Relaxed structures: C2/m Ga4GeO8(20-1) on P63mc CdSe(0001)A

3 cells of Ga4GeO8(20-1) on 4 of CdSe(0001)A, with [132] along [11-20]; the film is strained by −2.9% and −4.0% in the plane and +4.4% along its normal. The learned potential PET-MAD placed the film on the substrate, for up to three pairs of terminations. DFT then relaxed up to 6 Å on each side of the interface, with the rest of the substrate held and the rest of the film rigid, and the same atoms of each slab alone.

The interface (28 Cd, 36 Ga, 9 Ge, 72 O and 28 Se atoms), relaxed in r2SCAN+rVV10:
173
Lattice="8.6569 0 0 -4.3285 7.4971 0 0 0 57.6" pbc="T T F"
Se 2.164 1.189 6.882
Se -0.056 5.033 6.885
Se 4.388 5.036 6.887
Cd 0.44 2.755 7.967
Cd 3.894 2.754 7.961
Cd 2.164 5.75 7.96
Cd -2.161 6.254 7.971
Se -0.002 2.505 10.559
Se 4.327 2.504 10.557
Se -2.165 6.254 10.629
Se 2.164 6.253 10.555
Cd 2.163 1.253 11.449
Cd 6.491 1.254 11.443
Cd -0.002 5.006 11.448
Cd 4.331 5.004 11.449
Se 2.164 1.25 14.098
Se 6.493 1.25 14.098
Se 0 4.998 14.098
Se 4.329 4.998 14.098
Cd 0 2.499 14.97
Cd 4.329 2.499 14.97
Cd -2.164 6.248 14.97
Cd 2.164 6.248 14.97
Se 0 2.499 17.622
Se 4.329 2.499 17.622
Se -2.164 6.248 17.622
Se 2.164 6.248 17.622
Cd 2.164 1.25 18.494
Cd 6.493 1.25 18.494
Cd 0 4.998 18.494
Cd 4.329 4.998 18.494
Se 2.164 1.25 21.147
Se 6.493 1.25 21.147
Se 0 4.998 21.147
Se 4.329 4.998 21.147
Cd 0 2.499 22.018
Cd 4.329 2.499 22.018
Cd -2.164 6.248 22.018
Cd 2.164 6.248 22.018
Se 0 2.499 24.671
Se 4.329 2.499 24.671
Se -2.164 6.248 24.671
Se 2.164 6.248 24.671
Cd 6.488 1.246 25.475
Cd 2.167 1.259 25.471
Cd 4.313 4.997 25.57
Cd 0.02 4.986 25.666
Se 2.113 1.295 28.095
Se 6.377 1.333 28.076
Se 4.305 5.039 28.241
Se 0.197 5.004 28.371
Cd -2.068 6.244 28.569
Cd 4.248 2.512 28.991
Cd -0.105 2.477 29.093
Cd 2.421 6.556 29.43
Se -0.021 0.567 30.945
O 4.123 2.113 31.204
O 2.618 4.584 31.229
O 1.028 6.915 31.244
Ga 4.725 0.765 32.224
Ga 3.279 3.294 32.26
Ga 1.841 5.746 32.34
Ga 7.909 0.906 33.162
O 3.462 0.051 33.417
O 5.995 1.473 33.429
O 2.04 2.529 33.441
O 0.568 5.004 33.448
O 4.52 3.966 33.531
O 3.071 6.463 33.573
O -2.012 5.195 33.745
O -0.558 2.69 33.807
Ga 6.346 3.329 33.831
Ga 4.89 5.862 33.842
O 0.853 0.196 33.96
Ge -0.564 6.037 34.53
Ge 2.335 1.04 34.568
Ge 0.882 3.524 34.573
O 3.784 1.848 35.337
O 2.307 4.382 35.343
O 0.853 6.851 35.316
Ga 2.573 6.216 35.649
Ga 5.484 1.148 35.683
O 5.917 3.113 35.733
Ga 3.97 3.653 35.704
O -0.295 4.528 35.718
O -1.692 7.015 35.733
O 7.315 0.597 35.809
O 1.206 2.064 35.771
O 4.496 5.579 35.755
Ga -0.049 1.314 36.882
Ga -1.462 3.826 36.921
Ga -2.897 6.337 36.918
O 5.24 1.061 37.619
O 3.797 3.56 37.619
O 2.354 6.059 37.619
O 0.641 0.046 37.992
O -0.801 2.545 37.992
O -2.244 5.044 37.992
Ga 4.459 2.281 38.706
Ga 3.016 4.78 38.706
Ga 1.573 7.279 38.706
O 3.183 1.533 39.79
O 1.74 4.032 39.79
O 0.297 6.531 39.79
O 7.156 0.481 39.883
Ga -1.069 2.4 39.934
O 5.714 2.98 39.883
Ga -2.511 4.899 39.934
O 4.271 5.479 39.883
Ga -3.954 7.398 39.934
O 0.633 1.719 40.303
O -0.81 4.218 40.303
O -2.253 6.717 40.303
Ge 3.528 0.057 40.973
Ge 2.085 2.556 40.973
Ge 0.642 5.055 40.973
O 4.98 0.895 41.641
O 3.537 3.394 41.641
O 2.095 5.893 41.641
Ga 6.683 0.213 42.011
Ga 5.24 2.712 42.011
Ga 3.797 5.212 42.011
O 7.114 2.134 42.062
O 5.671 4.633 42.062
O 4.228 7.132 42.062
O 2.43 1.083 42.157
O 0.987 3.582 42.157
O -0.456 6.081 42.157
Ga 1.152 0.335 43.238
Ga -0.291 2.834 43.238
Ga -1.734 5.333 43.238
O 6.413 0.072 43.952
O 4.97 2.571 43.952
O 3.527 5.07 43.952
O 0.371 1.556 44.325
O -1.072 4.055 44.325
O -2.515 6.554 44.325
Ga 5.673 1.31 45.038
Ga 4.23 3.809 45.038
Ga 2.787 6.309 45.038
O 6.958 2.04 46.188
O 5.515 4.539 46.188
O 4.072 7.038 46.188
O 4.547 0.651 46.305
Ga 0.254 1.499 46.279
O 3.104 3.15 46.305
Ga -1.189 3.998 46.279
O 1.661 5.649 46.305
Ga -2.632 6.497 46.279
O 1.964 0.821 46.53
O 0.521 3.32 46.53
O -0.921 5.819 46.53
Ge 3.334 1.613 47.464
Ge 1.891 4.113 47.464
Ge 0.448 6.612 47.464
Ga 6.544 1.802 48.109
Ga 5.101 4.301 48.109
Ga 3.658 6.8 48.109
O -0.278 1.194 48.311
O 4.785 2.453 48.268
O -1.721 3.693 48.311
O 3.342 4.952 48.268
O -3.164 6.192 48.311
O 1.899 7.45 48.268
O 3.6 0.102 48.533
O 2.158 2.601 48.533
O 0.715 5.1 48.533
Ga 0.885 1.868 49.747
Ga -0.558 4.367 49.747
Ga -2.001 6.867 49.747
O 1.427 0.515 50.698
O -0.016 3.014 50.698
O -1.459 5.513 50.698

The strained slab of C2/m Ga4GeO8(20-1) alone (36 Ga, 9 Ge and 72 O atoms), relaxed in r2SCAN+rVV10:
117
Lattice="8.6569 0 0 -4.3285 7.4971 0 0 0 33.6" pbc="T T F"
O 4.205 2.123 7.088
O 2.763 4.622 7.089
O 1.32 7.122 7.088
Ga 4.728 0.759 8.033
Ga 3.285 3.258 8.033
Ga 1.842 5.757 8.033
O 3.451 0.022 9.241
O 2.008 2.521 9.241
O 0.566 5.02 9.241
O 0.822 0.17 9.515
O 5.886 1.427 9.472
O -0.621 2.669 9.515
O 4.443 3.927 9.472
O -2.064 5.167 9.515
O 3 6.426 9.472
Ga 7.719 0.82 9.655
Ga 6.277 3.319 9.655
Ga 4.834 5.818 9.655
Ge 2.276 1.009 10.31
Ge 0.833 3.508 10.31
Ge -0.61 6.007 10.31
O 3.65 1.804 11.237
O 2.208 4.303 11.237
O 0.764 6.802 11.237
Ga 5.358 1.124 11.492
O 1.066 1.975 11.472
Ga 3.915 3.623 11.492
O -0.376 4.474 11.473
Ga 2.472 6.122 11.492
O -1.819 6.973 11.473
O 7.311 0.584 11.586
O 5.868 3.083 11.586
O 4.425 5.582 11.586
Ga -0.062 1.312 12.736
Ga -1.505 3.812 12.736
Ga -2.948 6.311 12.736
O 5.238 1.067 13.448
O 3.795 3.566 13.448
O 2.353 6.065 13.448
O 0.639 0.051 13.821
O -0.803 2.55 13.821
O -2.246 5.049 13.821
Ga 4.457 2.287 14.535
Ga 3.014 4.785 14.535
Ga 1.571 7.285 14.535
O 3.181 1.538 15.618
O 1.738 4.037 15.618
O 0.295 6.536 15.618
O 7.154 0.486 15.711
O 5.712 2.986 15.711
O 4.269 5.484 15.711
Ga -1.071 2.405 15.762
Ga -2.514 4.904 15.762
Ga -3.956 7.403 15.762
O 0.631 1.724 16.132
O -0.812 4.223 16.132
O -2.255 6.722 16.132
Ge 3.526 0.062 16.802
Ge 2.083 2.561 16.802
Ge 0.64 5.06 16.802
O 4.978 0.9 17.469
O 3.535 3.399 17.469
O 2.093 5.898 17.469
Ga 6.681 0.219 17.839
Ga 5.238 2.718 17.839
Ga 3.795 5.217 17.839
O 7.112 2.139 17.891
O 5.669 4.638 17.891
O 4.226 7.137 17.891
O 2.428 1.088 17.985
O 0.985 3.587 17.985
O -0.457 6.086 17.985
Ga 1.15 0.341 19.067
Ga -0.293 2.84 19.067
Ga -1.736 5.339 19.067
O 6.411 0.077 19.781
O 4.968 2.576 19.781
O 3.525 5.075 19.781
O 0.369 1.561 20.154
O -1.074 4.06 20.154
O -2.517 6.559 20.154
Ga 5.671 1.316 20.867
Ga 4.228 3.815 20.867
Ga 2.785 6.314 20.867
O 6.956 2.045 22.017
O 5.513 4.544 22.017
O 4.07 7.043 22.017
O 4.545 0.656 22.134
Ga 0.252 1.504 22.108
O 3.102 3.156 22.134
Ga -1.191 4.003 22.108
O 1.659 5.654 22.134
Ga -2.634 6.502 22.108
O 1.962 0.826 22.359
O 0.519 3.325 22.359
O -0.923 5.824 22.359
Ge 3.332 1.619 23.293
Ge 1.889 4.118 23.293
Ge 0.446 6.617 23.293
Ga 6.542 1.807 23.938
Ga 5.099 4.306 23.938
Ga 3.656 6.805 23.938
O -0.28 1.199 24.14
O 4.783 2.458 24.097
O -1.723 3.698 24.14
O 3.34 4.957 24.097
O -3.166 6.197 24.14
O 1.897 7.456 24.097
O 3.598 0.107 24.362
O 2.156 2.606 24.362
O 0.713 5.105 24.362
Ga 0.883 1.874 25.576
Ga -0.56 4.373 25.576
Ga -2.003 6.872 25.576
O 1.425 0.52 26.527
O -0.018 3.019 26.527
O -1.461 5.518 26.527
